Relaxed structures from a DFT study of these cases:
- a 2-atom Pd cluster on Cu(100)
- a single Pd adatom on Cu(100)
- a 3-atom Pd cluster on Cu(100)
- a 4-atom Pd cluster on Cu(100)
- a 5-atom Pd cluster on Cu(100)
- a 6-atom Pd cluster on Cu(100)

They can include metastable forms and reference structures, such as a clean host or a free molecule. Learned potentials proposed many of the starting structures, and made any amorphous part.

A slab (Cu80Pd4), relaxed in RPBE with the first 32 atoms held:
84
Lattice="10.3891 0 0 0 10.3891 0 0 0 26.409" pbc="T T F"
Cu 0 0 2.063
Cu 2.598 0 2.063
Cu 5.194 0 2.063
Cu 7.792 0 2.063
Cu 0 2.598 2.063
Cu 2.598 2.598 2.063
Cu 5.194 2.598 2.063
Cu 7.792 2.598 2.063
Cu 0 5.194 2.063
Cu 2.598 5.194 2.063
Cu 5.194 5.194 2.063
Cu 7.792 5.194 2.063
Cu 0 7.792 2.063
Cu 2.598 7.792 2.063
Cu 5.194 7.792 2.063
Cu 7.792 7.792 2.063
Cu 1.299 1.299 3.9
Cu 3.896 1.299 3.9
Cu 6.493 1.299 3.9
Cu 9.091 1.299 3.9
Cu 1.299 3.896 3.9
Cu 3.896 3.896 3.9
Cu 6.493 3.896 3.9
Cu 9.091 3.896 3.9
Cu 1.299 6.493 3.9
Cu 3.896 6.493 3.9
Cu 6.493 6.493 3.9
Cu 9.091 6.493 3.9
Cu 1.299 9.091 3.9
Cu 3.896 9.091 3.9
Cu 6.493 9.091 3.9
Cu 9.091 9.091 3.9
Cu 0 0 5.74
Cu 2.596 0.002 5.737
Cu 5.195 0.003 5.734
Cu 7.793 0.002 5.737
Cu 2.598 2.597 5.74
Cu 5.195 2.598 5.732
Cu 7.792 2.598 5.74
Cu 0 5.195 5.74
Cu 2.596 5.193 5.738
Cu 5.195 5.192 5.734
Cu 7.793 5.193 5.738
Cu 0 7.792 5.732
Cu 2.595 7.792 5.733
Cu 5.195 7.792 5.729
Cu 7.795 7.792 5.733
Cu 0 2.598 5.75
Cu 1.295 1.302 7.586
Cu 3.888 1.301 7.575
Cu 6.501 1.301 7.575
Cu 9.094 1.302 7.586
Cu 1.295 3.892 7.586
Cu 3.888 3.894 7.575
Cu 6.501 3.894 7.575
Cu 9.094 3.893 7.586
Cu 1.297 6.486 7.575
Cu 3.896 6.493 7.566
Cu 6.494 6.493 7.566
Cu 9.093 6.486 7.575
Cu 1.297 9.098 7.575
Cu 3.896 9.091 7.566
Cu 6.494 9.091 7.566
Cu 9.093 9.098 7.575
Cu 5.195 0 9.347
Cu 5.195 2.597 9.347
Cu 5.195 5.195 9.347
Cu 0 7.792 9.346
Cu 2.598 7.792 9.347
Cu 5.195 7.792 9.342
Cu 7.792 7.792 9.347
Cu 0 2.597 9.41
Cu 2.664 2.597 9.41
Cu 7.726 2.597 9.41
Cu 2.637 5.234 9.377
Cu 7.753 5.234 9.377
Cu 0 5.261 9.41
Cu 0 10.323 9.41
Cu 2.636 10.35 9.377
Cu 7.753 10.35 9.377
Pd 1.378 1.22 11.187
Pd 9.012 1.22 11.188
Pd 1.378 3.975 11.188
Pd 9.012 3.975 11.188

A slab (Cu80Pd4), relaxed in PBEsol with the first 32 atoms held:
84
Lattice="10.08 0 0 0 10.08 0 0 0 25.623" pbc="T T F"
Cu 0 0 2.002
Cu 2.52 0 2.002
Cu 5.04 0 2.002
Cu 7.56 0 2.002
Cu 0 2.52 2.002
Cu 2.52 2.52 2.002
Cu 5.04 2.52 2.002
Cu 7.56 2.52 2.002
Cu 0 5.04 2.002
Cu 2.52 5.04 2.002
Cu 5.04 5.04 2.002
Cu 7.56 5.04 2.002
Cu 0 7.56 2.002
Cu 2.52 7.56 2.002
Cu 5.04 7.56 2.002
Cu 7.56 7.56 2.002
Cu 1.26 1.26 3.783
Cu 3.78 1.26 3.783
Cu 6.3 1.26 3.783
Cu 8.82 1.26 3.783
Cu 1.26 3.78 3.783
Cu 3.78 3.78 3.783
Cu 6.3 3.78 3.783
Cu 8.82 3.78 3.783
Cu 1.26 6.3 3.783
Cu 3.78 6.3 3.783
Cu 6.3 6.3 3.783
Cu 8.82 6.3 3.783
Cu 1.26 8.82 3.783
Cu 3.78 8.82 3.783
Cu 6.3 8.82 3.783
Cu 8.82 8.82 3.783
Cu 0 0 5.571
Cu 2.519 0.001 5.568
Cu 5.04 0.002 5.564
Cu 7.561 0.002 5.568
Cu 0 2.52 5.581
Cu 2.52 2.52 5.571
Cu 5.04 2.52 5.563
Cu 7.56 2.52 5.571
Cu 0 5.04 5.571
Cu 2.519 5.039 5.568
Cu 5.04 5.038 5.564
Cu 7.561 5.039 5.568
Cu 0 7.56 5.563
Cu 2.518 7.56 5.564
Cu 5.04 7.56 5.559
Cu 7.562 7.56 5.564
Cu 3.782 6.302 7.344
Cu 6.298 6.302 7.344
Cu 3.782 8.818 7.344
Cu 6.298 8.818 7.344
Cu 1.259 1.261 7.363
Cu 3.776 1.26 7.351
Cu 6.304 1.261 7.351
Cu 8.821 1.261 7.363
Cu 1.259 3.779 7.363
Cu 3.776 3.78 7.352
Cu 6.304 3.78 7.351
Cu 8.821 3.779 7.363
Cu 1.26 6.296 7.351
Cu 8.821 6.296 7.351
Cu 1.26 8.824 7.351
Cu 8.82 8.824 7.351
Cu 5.04 0 9.081
Cu 0 2.52 9.115
Cu 2.591 2.52 9.128
Cu 5.04 2.52 9.083
Cu 7.489 2.52 9.128
Cu 5.04 5.04 9.081
Cu 0 5.111 9.128
Cu 2.562 5.082 9.102
Cu 7.518 5.082 9.102
Cu 0 7.56 9.083
Cu 2.52 7.56 9.081
Cu 5.04 7.56 9.075
Cu 7.56 7.56 9.081
Cu 0 10.009 9.128
Cu 2.562 10.038 9.102
Cu 7.518 10.038 9.102
Pd 1.334 1.186 10.854
Pd 8.746 1.186 10.854
Pd 1.334 3.854 10.854
Pd 8.746 3.854 10.854

A slab (Cu80Pd5), relaxed in r2SCAN+rVV10 with the first 32 atoms held:
85
Lattice="10.0709 0 0 0 10.0709 0 0 0 25.6" pbc="T T F"
Cu 0 0 2
Cu 2.518 0 2
Cu 5.035 0 2
Cu 7.553 0 2
Cu 0 2.518 2
Cu 2.518 2.518 2
Cu 5.035 2.518 2
Cu 7.553 2.518 2
Cu 0 5.035 2
Cu 2.518 5.035 2
Cu 5.035 5.035 2
Cu 7.553 5.035 2
Cu 0 7.553 2
Cu 2.518 7.553 2
Cu 5.035 7.553 2
Cu 7.553 7.553 2
Cu 1.259 1.259 3.78
Cu 3.777 1.259 3.78
Cu 6.294 1.259 3.78
Cu 8.812 1.259 3.78
Cu 1.259 3.777 3.78
Cu 3.777 3.777 3.78
Cu 6.294 3.777 3.78
Cu 8.812 3.777 3.78
Cu 1.259 6.294 3.78
Cu 3.777 6.294 3.78
Cu 6.294 6.294 3.78
Cu 8.812 6.294 3.78
Cu 1.259 8.812 3.78
Cu 3.777 8.812 3.78
Cu 6.294 8.812 3.78
Cu 8.812 8.812 3.78
Cu 0 2.518 5.556
Cu 2.517 2.52 5.557
Cu 5.037 2.517 5.563
Cu 7.552 2.515 5.564
Cu 0 5.037 5.559
Cu 2.518 5.038 5.564
Cu 5.036 5.038 5.567
Cu 7.552 5.037 5.565
Cu 2.519 7.554 5.567
Cu 5.036 7.553 5.576
Cu 7.554 7.554 5.567
Cu 10.069 7.556 5.561
Cu -0.001 10.068 5.561
Cu 2.517 10.068 5.562
Cu 5.039 10.069 5.572
Cu 7.553 10.068 5.569
Cu 1.257 1.262 7.337
Cu 3.775 1.257 7.337
Cu 8.812 1.257 7.347
Cu 1.258 3.78 7.34
Cu 3.776 3.781 7.344
Cu 6.294 3.776 7.347
Cu 8.813 3.771 7.338
Cu 1.263 6.297 7.35
Cu 8.812 6.296 7.343
Cu 1.263 8.809 7.346
Cu 6.3 1.255 7.355
Cu 3.773 6.296 7.358
Cu 6.292 6.296 7.358
Cu 3.78 8.81 7.359
Cu 6.298 8.809 7.366
Cu 8.802 8.817 7.362
Cu 2.473 0.042 9.092
Cu 5.014 0.042 9.108
Cu 7.623 0.029 9.148
Cu 0.01 2.519 9.076
Cu 2.505 2.521 9.08
Cu 4.997 2.538 9.09
Cu 7.588 2.544 9.107
Cu 0 5.035 9.08
Cu 2.478 4.998 9.101
Cu 5.032 4.974 9.12
Cu 7.6 4.999 9.088
Cu 5.025 7.539 9.123
Cu 7.623 7.531 9.13
Cu -0.001 7.554 9.086
Cu 2.447 7.561 9.134
Cu 0.017 10.07 9.083
Pd 6.273 1.381 10.855
Pd 3.695 6.219 10.872
Pd 6.386 6.152 10.887
Pd 6.362 8.805 10.882
Pd 3.682 8.919 10.882

A slab (Cu80Pd5), relaxed in r2SCAN+rVV10 with the first 32 atoms held:
85
Lattice="10.0709 0 0 0 10.0709 0 0 0 25.6" pbc="T T F"
Cu 0 0 2
Cu 2.518 0 2
Cu 5.035 0 2
Cu 7.553 0 2
Cu 0 2.518 2
Cu 2.518 2.518 2
Cu 5.035 2.518 2
Cu 7.553 2.518 2
Cu 0 5.035 2
Cu 2.518 5.035 2
Cu 5.035 5.035 2
Cu 7.553 5.035 2
Cu 0 7.553 2
Cu 2.518 7.553 2
Cu 5.035 7.553 2
Cu 7.553 7.553 2
Cu 1.259 1.259 3.78
Cu 3.777 1.259 3.78
Cu 6.294 1.259 3.78
Cu 8.812 1.259 3.78
Cu 1.259 3.777 3.78
Cu 3.777 3.777 3.78
Cu 6.294 3.777 3.78
Cu 8.812 3.777 3.78
Cu 1.259 6.294 3.78
Cu 3.777 6.294 3.78
Cu 6.294 6.294 3.78
Cu 8.812 6.294 3.78
Cu 1.259 8.812 3.78
Cu 3.777 8.812 3.78
Cu 6.294 8.812 3.78
Cu 8.812 8.812 3.78
Cu 5.035 7.553 5.542
Cu 0 0.005 5.57
Cu 2.513 0.005 5.567
Cu 5.035 0.004 5.56
Cu 7.558 0.005 5.567
Cu 0 2.518 5.582
Cu 2.513 2.518 5.57
Cu 5.035 2.518 5.559
Cu 7.558 2.518 5.57
Cu 0 5.03 5.571
Cu 2.513 5.031 5.567
Cu 5.035 5.032 5.56
Cu 7.558 5.031 5.567
Cu 0 7.553 5.559
Cu 2.514 7.553 5.56
Cu 7.557 7.553 5.56
Cu 3.772 1.262 7.347
Cu 6.299 1.262 7.347
Cu 3.772 3.774 7.348
Cu 6.299 3.774 7.348
Cu 1.256 6.29 7.348
Cu 3.783 6.301 7.328
Cu 6.288 6.301 7.328
Cu 8.815 6.29 7.347
Cu 1.256 8.817 7.347
Cu 3.783 8.806 7.328
Cu 6.288 8.806 7.328
Cu 8.815 8.817 7.347
Cu 1.254 1.264 7.378
Cu 8.817 1.264 7.378
Cu 1.254 3.772 7.378
Cu 8.817 3.772 7.378
Cu 2.597 2.518 9.135
Cu 5.036 2.518 9.086
Cu 7.474 2.517 9.135
Cu 5.035 5.038 9.076
Cu 0 5.114 9.135
Cu 2.572 5.09 9.08
Cu 7.499 5.09 9.08
Cu 0 7.553 9.086
Cu 2.521 7.553 9.076
Cu 5.036 7.553 9.067
Cu 7.551 7.553 9.076
Cu 0 9.992 9.135
Cu 2.572 10.017 9.08
Cu 7.499 10.017 9.08
Cu 5.035 10.068 9.076
Cu 0 2.518 9.154
Pd 1.368 1.149 10.852
Pd 8.703 1.149 10.853
Pd 1.368 3.886 10.852
Pd 8.702 3.886 10.852
Pd 0 2.518 12.656

A slab (Cu80Pd5), relaxed in r2SCAN+rVV10 with the first 32 atoms held:
85
Lattice="10.0709 0 0 0 10.0709 0 0 0 25.6" pbc="T T F"
Cu 0 0 2
Cu 2.518 0 2
Cu 5.035 0 2
Cu 7.553 0 2
Cu 0 2.518 2
Cu 2.518 2.518 2
Cu 5.035 2.518 2
Cu 7.553 2.518 2
Cu 0 5.035 2
Cu 2.518 5.035 2
Cu 5.035 5.035 2
Cu 7.553 5.035 2
Cu 0 7.553 2
Cu 2.518 7.553 2
Cu 5.035 7.553 2
Cu 7.553 7.553 2
Cu 1.259 1.259 3.78
Cu 3.777 1.259 3.78
Cu 6.294 1.259 3.78
Cu 8.812 1.259 3.78
Cu 1.259 3.777 3.78
Cu 3.777 3.777 3.78
Cu 6.294 3.777 3.78
Cu 8.812 3.777 3.78
Cu 1.259 6.294 3.78
Cu 3.777 6.294 3.78
Cu 6.294 6.294 3.78
Cu 8.812 6.294 3.78
Cu 1.259 8.812 3.78
Cu 3.777 8.812 3.78
Cu 6.294 8.812 3.78
Cu 8.812 8.812 3.78
Cu 5.039 -0.001 5.552
Cu 7.556 0.006 5.557
Cu 2.516 2.517 5.56
Cu 5.04 2.521 5.556
Cu 7.555 2.528 5.56
Cu 10.067 2.521 5.559
Cu 2.515 5.032 5.572
Cu 5.033 5.039 5.567
Cu 7.556 5.043 5.569
Cu 10.069 5.039 5.571
Cu 0.001 7.547 5.578
Cu 2.515 7.541 5.577
Cu 5.035 7.548 5.567
Cu 7.554 7.556 5.564
Cu 2.517 10.062 5.561
Cu 10.07 10.068 5.562
Cu 1.256 1.243 7.336
Cu 3.783 1.247 7.327
Cu 6.297 1.273 7.335
Cu 8.817 1.27 7.341
Cu 1.24 3.766 7.348
Cu 3.792 3.763 7.336
Cu 3.782 8.802 7.338
Cu 6.298 8.82 7.339
Cu 8.813 8.82 7.349
Cu 6.296 3.797 7.357
Cu 8.807 3.794 7.36
Cu 1.25 6.283 7.379
Cu 3.776 6.289 7.37
Cu 6.295 6.302 7.355
Cu 8.81 6.306 7.371
Cu 1.254 8.8 7.357
Cu 2.566 0.01 9.085
Cu 5.054 0.037 9.072
Cu 7.549 0.033 9.076
Cu 10.044 0.06 9.105
Cu 2.518 2.42 9.085
Cu 0.005 2.524 9.088
Cu 5.031 2.519 9.076
Cu 7.553 2.509 9.076
Cu 7.54 4.991 9.148
Cu 2.536 7.589 9.13
Cu 5.049 7.637 9.119
Cu 7.531 7.632 9.121
Cu 10.039 7.608 9.143
Pd 2.526 4.902 9.233
Cu 5.066 5.01 9.161
Cu 10.022 5.001 9.178
Cu 6.286 6.333 10.776
Pd 8.712 6.348 10.9
Pd 1.274 8.953 10.859
Pd 1.225 6.319 11.008
Pd 3.862 6.44 10.954

A slab (Cu80Pd5), relaxed in RPBE with the first 32 atoms held:
85
Lattice="10.3891 0 0 0 10.3891 0 0 0 26.409" pbc="T T F"
Cu 0 0 2.063
Cu 2.598 0 2.063
Cu 5.194 0 2.063
Cu 7.792 0 2.063
Cu 0 2.598 2.063
Cu 2.598 2.598 2.063
Cu 5.194 2.598 2.063
Cu 7.792 2.598 2.063
Cu 0 5.194 2.063
Cu 2.598 5.194 2.063
Cu 5.194 5.194 2.063
Cu 7.792 5.194 2.063
Cu 0 7.792 2.063
Cu 2.598 7.792 2.063
Cu 5.194 7.792 2.063
Cu 7.792 7.792 2.063
Cu 1.299 1.299 3.9
Cu 3.896 1.299 3.9
Cu 6.493 1.299 3.9
Cu 9.091 1.299 3.9
Cu 1.299 3.896 3.9
Cu 3.896 3.896 3.9
Cu 6.493 3.896 3.9
Cu 9.091 3.896 3.9
Cu 1.299 6.493 3.9
Cu 3.896 6.493 3.9
Cu 6.493 6.493 3.9
Cu 9.091 6.493 3.9
Cu 1.299 9.091 3.9
Cu 3.896 9.091 3.9
Cu 6.493 9.091 3.9
Cu 9.091 9.091 3.9
Cu 5.197 -0.001 5.744
Cu 0 2.598 5.729
Cu 2.599 2.599 5.73
Cu 5.196 2.597 5.737
Cu 7.79 2.596 5.738
Cu -0.001 5.197 5.732
Cu 2.6 5.196 5.736
Cu 5.195 5.196 5.739
Cu 7.79 5.197 5.737
Cu 2.599 7.793 5.738
Cu 5.195 7.791 5.747
Cu 7.793 7.792 5.739
Cu 10.386 7.795 5.734
Cu -0.001 10.385 5.733
Cu 2.597 10.387 5.733
Cu 7.791 10.386 5.741
Cu 1.3 1.299 7.56
Cu 3.898 1.294 7.565
Cu 6.497 1.291 7.58
Cu 9.087 1.296 7.571
Cu 1.301 3.902 7.563
Cu 3.902 3.901 7.575
Cu 6.491 3.898 7.578
Cu 9.086 3.892 7.566
Cu 1.307 6.497 7.574
Cu 3.895 6.497 7.58
Cu 6.488 6.498 7.583
Cu 9.085 6.497 7.57
Cu 1.308 9.085 7.57
Cu 3.903 9.088 7.584
Cu 6.493 9.086 7.591
Cu 9.073 9.095 7.588
Cu 0.018 -0.001 9.342
Cu 0.012 2.599 9.337
Cu 2.586 2.6 9.34
Cu 0.001 5.193 9.341
Cu 10.387 7.793 9.344
Cu 2.556 0.035 9.371
Cu 5.171 0.042 9.398
Cu 7.859 0.026 9.431
Cu 5.164 2.613 9.37
Cu 7.825 2.621 9.383
Cu 5.191 5.138 9.406
Cu 2.563 5.161 9.379
Cu 7.832 5.166 9.37
Cu 2.529 7.797 9.417
Cu 5.181 7.778 9.411
Cu 7.856 7.773 9.415
Pd 6.485 1.408 11.174
Pd 3.818 6.421 11.201
Pd 6.575 6.371 11.215
Pd 6.55 9.088 11.208
Pd 3.802 9.184 11.21

A slab (Cu80Pd5), relaxed in PBEsol with the first 32 atoms held:
85
Lattice="10.08 0 0 0 10.08 0 0 0 25.623" pbc="T T F"
Cu 0 0 2.002
Cu 2.52 0 2.002
Cu 5.04 0 2.002
Cu 7.56 0 2.002
Cu 0 2.52 2.002
Cu 2.52 2.52 2.002
Cu 5.04 2.52 2.002
Cu 7.56 2.52 2.002
Cu 0 5.04 2.002
Cu 2.52 5.04 2.002
Cu 5.04 5.04 2.002
Cu 7.56 5.04 2.002
Cu 0 7.56 2.002
Cu 2.52 7.56 2.002
Cu 5.04 7.56 2.002
Cu 7.56 7.56 2.002
Cu 1.26 1.26 3.783
Cu 3.78 1.26 3.783
Cu 6.3 1.26 3.783
Cu 8.82 1.26 3.783
Cu 1.26 3.78 3.783
Cu 3.78 3.78 3.783
Cu 6.3 3.78 3.783
Cu 8.82 3.78 3.783
Cu 1.26 6.3 3.783
Cu 3.78 6.3 3.783
Cu 6.3 6.3 3.783
Cu 8.82 6.3 3.783
Cu 1.26 8.82 3.783
Cu 3.78 8.82 3.783
Cu 6.3 8.82 3.783
Cu 8.82 8.82 3.783
Cu -0.001 2.52 5.559
Cu 2.52 2.522 5.56
Cu 5.042 2.519 5.567
Cu 7.559 2.518 5.568
Cu 0 5.042 5.562
Cu 2.521 5.042 5.567
Cu 5.041 5.042 5.57
Cu 7.558 5.041 5.568
Cu 2.522 7.561 5.569
Cu 5.041 7.559 5.578
Cu 7.561 7.56 5.569
Cu 10.078 7.562 5.564
Cu 2.519 10.078 5.564
Cu 5.043 10.079 5.574
Cu 7.559 10.078 5.571
Cu 10.079 10.077 5.563
Cu 1.258 1.263 7.339
Cu 3.778 1.259 7.34
Cu 8.819 1.258 7.35
Cu 1.259 3.784 7.343
Cu 3.78 3.785 7.348
Cu 8.82 3.775 7.343
Cu 8.819 6.301 7.346
Cu 1.265 8.817 7.348
Cu 6.306 1.256 7.357
Cu 6.3 3.779 7.353
Cu 1.265 6.303 7.352
Cu 3.776 6.301 7.359
Cu 6.298 6.301 7.36
Cu 3.782 8.819 7.359
Cu 6.305 8.817 7.367
Cu 8.81 8.825 7.363
Cu 2.476 0.041 9.096
Cu 5.017 0.042 9.104
Cu 7.63 0.026 9.149
Cu 0.01 2.522 9.073
Cu 2.508 2.523 9.078
Cu 5.002 2.538 9.095
Cu 7.593 2.545 9.113
Cu 0.001 5.04 9.078
Cu 2.482 5.005 9.107
Cu 5.037 4.978 9.124
Cu 7.604 5.006 9.096
Cu 5.03 7.547 9.116
Cu 7.631 7.54 9.132
Cu -0.001 7.561 9.083
Cu 2.449 7.569 9.135
Cu 0.018 10.078 9.08
Pd 6.277 1.359 10.847
Pd 3.711 6.24 10.864
Pd 6.378 6.18 10.879
Pd 6.355 8.812 10.873
Pd 3.699 8.916 10.873

A slab (Cu80Pd5), relaxed in RPBE with the first 32 atoms held:
85
Lattice="10.3891 0 0 0 10.3891 0 0 0 26.409" pbc="T T F"
Cu 0 0 2.063
Cu 2.598 0 2.063
Cu 5.194 0 2.063
Cu 7.792 0 2.063
Cu 0 2.598 2.063
Cu 2.598 2.598 2.063
Cu 5.194 2.598 2.063
Cu 7.792 2.598 2.063
Cu 0 5.194 2.063
Cu 2.598 5.194 2.063
Cu 5.194 5.194 2.063
Cu 7.792 5.194 2.063
Cu 0 7.792 2.063
Cu 2.598 7.792 2.063
Cu 5.194 7.792 2.063
Cu 7.792 7.792 2.063
Cu 1.299 1.299 3.9
Cu 3.896 1.299 3.9
Cu 6.493 1.299 3.9
Cu 9.091 1.299 3.9
Cu 1.299 3.896 3.9
Cu 3.896 3.896 3.9
Cu 6.493 3.896 3.9
Cu 9.091 3.896 3.9
Cu 1.299 6.493 3.9
Cu 3.896 6.493 3.9
Cu 6.493 6.493 3.9
Cu 9.091 6.493 3.9
Cu 1.299 9.091 3.9
Cu 3.896 9.091 3.9
Cu 6.493 9.091 3.9
Cu 9.091 9.091 3.9
Cu 0 0.005 5.742
Cu 2.593 0.005 5.739
Cu 5.195 0.005 5.733
Cu 7.797 0.005 5.739
Cu 2.593 2.598 5.742
Cu 5.195 2.598 5.732
Cu 7.797 2.598 5.742
Cu 0 5.19 5.742
Cu 2.593 5.19 5.739
Cu 5.195 5.19 5.733
Cu 7.797 5.19 5.739
Cu 0 7.792 5.732
Cu 2.593 7.792 5.733
Cu 5.195 7.792 5.715
Cu 7.796 7.792 5.732
Cu 0 2.598 5.753
Cu 1.292 1.306 7.603
Cu 3.887 1.303 7.574
Cu 6.502 1.303 7.574
Cu 9.098 1.306 7.603
Cu 1.292 3.889 7.604
Cu 3.887 3.892 7.574
Cu 6.502 3.892 7.574
Cu 9.098 3.889 7.603
Cu 1.295 6.485 7.574
Cu 3.9 6.497 7.553
Cu 6.489 6.497 7.553
Cu 9.095 6.485 7.574
Cu 1.295 9.099 7.574
Cu 3.9 9.087 7.553
Cu 6.489 9.087 7.553
Cu 9.095 9.099 7.574
Cu 5.195 2.597 9.347
Cu 5.195 5.198 9.341
Cu 0 7.792 9.347
Cu 2.6 7.792 9.341
Cu 5.195 7.792 9.333
Cu 7.789 7.792 9.341
Cu 5.195 10.386 9.341
Cu 0 2.597 9.439
Cu 2.672 2.597 9.42
Cu 7.717 2.597 9.419
Cu 2.646 5.243 9.362
Cu 7.743 5.243 9.362
Cu 0 5.27 9.419
Cu 0 10.314 9.419
Cu 2.646 10.341 9.361
Cu 7.743 10.341 9.361
Pd 1.395 1.202 11.18
Pd 8.994 1.202 11.18
Pd 1.395 3.992 11.18
Pd 8.994 3.992 11.18
Pd 0 2.597 13.038

A slab (Cu80Pd5), relaxed in PBEsol with the first 32 atoms held:
85
Lattice="10.08 0 0 0 10.08 0 0 0 25.623" pbc="T T F"
Cu 0 0 2.002
Cu 2.52 0 2.002
Cu 5.04 0 2.002
Cu 7.56 0 2.002
Cu 0 2.52 2.002
Cu 2.52 2.52 2.002
Cu 5.04 2.52 2.002
Cu 7.56 2.52 2.002
Cu 0 5.04 2.002
Cu 2.52 5.04 2.002
Cu 5.04 5.04 2.002
Cu 7.56 5.04 2.002
Cu 0 7.56 2.002
Cu 2.52 7.56 2.002
Cu 5.04 7.56 2.002
Cu 7.56 7.56 2.002
Cu 1.26 1.26 3.783
Cu 3.78 1.26 3.783
Cu 6.3 1.26 3.783
Cu 8.82 1.26 3.783
Cu 1.26 3.78 3.783
Cu 3.78 3.78 3.783
Cu 6.3 3.78 3.783
Cu 8.82 3.78 3.783
Cu 1.26 6.3 3.783
Cu 3.78 6.3 3.783
Cu 6.3 6.3 3.783
Cu 8.82 6.3 3.783
Cu 1.26 8.82 3.783
Cu 3.78 8.82 3.783
Cu 6.3 8.82 3.783
Cu 8.82 8.82 3.783
Cu 5.04 7.56 5.545
Cu 0 0.005 5.573
Cu 2.516 0.005 5.569
Cu 5.04 0.004 5.562
Cu 7.564 0.005 5.569
Cu 0 2.52 5.584
Cu 2.515 2.52 5.573
Cu 5.04 2.52 5.562
Cu 7.565 2.52 5.573
Cu 0 5.035 5.573
Cu 2.516 5.036 5.569
Cu 5.04 5.036 5.563
Cu 7.564 5.035 5.569
Cu 0 7.56 5.562
Cu 2.516 7.56 5.562
Cu 7.564 7.56 5.562
Cu 3.775 1.262 7.349
Cu 6.305 1.262 7.349
Cu 3.775 3.778 7.35
Cu 6.305 3.778 7.35
Cu 1.258 6.295 7.349
Cu 3.786 6.306 7.33
Cu 6.294 6.306 7.33
Cu 8.822 6.295 7.349
Cu 1.258 8.825 7.349
Cu 3.786 8.814 7.33
Cu 6.294 8.814 7.33
Cu 8.822 8.825 7.349
Cu 1.256 1.264 7.38
Cu 8.824 1.264 7.38
Cu 1.256 3.776 7.38
Cu 8.824 3.776 7.38
Cu 0 2.52 9.147
Cu 2.6 2.52 9.136
Cu 5.04 2.52 9.082
Cu 7.48 2.52 9.136
Cu 5.04 5.042 9.074
Cu 0 5.12 9.136
Cu 2.572 5.092 9.085
Cu 7.508 5.092 9.085
Cu 0 7.56 9.082
Cu 2.523 7.56 9.074
Cu 5.04 7.56 9.065
Cu 7.558 7.56 9.074
Cu 0 10 9.136
Cu 2.572 10.028 9.085
Cu 7.508 10.028 9.085
Cu 5.04 10.078 9.074
Pd 1.356 1.164 10.847
Pd 8.724 1.164 10.847
Pd 1.356 3.876 10.846
Pd 8.724 3.876 10.846
Pd 0 2.52 12.641

A slab (Cu80Pd6), relaxed in r2SCAN+rVV10 with the first 32 atoms held:
86
Lattice="10.0709 0 0 0 10.0709 0 0 0 25.6" pbc="T T F"
Cu 0 0 2
Cu 2.518 0 2
Cu 5.035 0 2
Cu 7.553 0 2
Cu 0 2.518 2
Cu 2.518 2.518 2
Cu 5.035 2.518 2
Cu 7.553 2.518 2
Cu 0 5.035 2
Cu 2.518 5.035 2
Cu 5.035 5.035 2
Cu 7.553 5.035 2
Cu 0 7.553 2
Cu 2.518 7.553 2
Cu 5.035 7.553 2
Cu 7.553 7.553 2
Cu 1.259 1.259 3.78
Cu 3.777 1.259 3.78
Cu 6.294 1.259 3.78
Cu 8.812 1.259 3.78
Cu 1.259 3.777 3.78
Cu 3.777 3.777 3.78
Cu 6.294 3.777 3.78
Cu 8.812 3.777 3.78
Cu 1.259 6.294 3.78
Cu 3.777 6.294 3.78
Cu 6.294 6.294 3.78
Cu 8.812 6.294 3.78
Cu 1.259 8.812 3.78
Cu 3.777 8.812 3.78
Cu 6.294 8.812 3.78
Cu 8.812 8.812 3.78
Cu 0.004 0.001 5.567
Cu 2.514 0.001 5.567
Cu 5.033 0.001 5.562
Cu 7.555 0.001 5.562
Cu 0.003 2.518 5.574
Cu 2.515 2.518 5.574
Cu 5.032 2.518 5.564
Cu 7.557 2.518 5.564
Cu 0.004 5.035 5.567
Cu 2.514 5.035 5.567
Cu 5.033 5.035 5.563
Cu 7.555 5.035 5.562
Cu 0.005 7.553 5.561
Cu 2.513 7.553 5.561
Cu 5.033 7.553 5.555
Cu 7.556 7.553 5.555
Cu 6.294 1.261 7.341
Cu 6.294 3.774 7.341
Cu 3.774 6.294 7.343
Cu 6.294 6.297 7.332
Cu 8.815 6.294 7.342
Cu 3.774 8.813 7.342
Cu 6.295 8.809 7.332
Cu 8.815 8.813 7.342
Cu 1.259 1.261 7.371
Cu 3.772 1.257 7.35
Cu 8.817 1.257 7.35
Cu 1.259 3.775 7.372
Cu 3.772 3.778 7.351
Cu 8.817 3.779 7.35
Cu 1.259 6.286 7.357
Cu 1.259 8.821 7.357
Cu 2.549 2.518 9.129
Cu 5.081 2.518 9.107
Cu 7.508 2.518 9.107
Cu 10.04 2.518 9.129
Cu 2.538 5.105 9.135
Cu 5.068 5.079 9.088
Cu 7.521 5.079 9.088
Cu 10.051 5.105 9.135
Cu 0.002 7.553 9.086
Cu 2.517 7.553 9.086
Cu 5.037 7.553 9.076
Cu 7.552 7.553 9.076
Cu 2.538 10.001 9.135
Cu 5.068 10.028 9.088
Cu 7.521 10.028 9.088
Cu 10.051 10.002 9.135
Pd 1.259 1.171 10.901
Pd 3.916 1.174 10.896
Pd 8.672 1.174 10.896
Pd 1.259 3.864 10.901
Pd 3.916 3.861 10.896
Pd 8.672 3.861 10.896
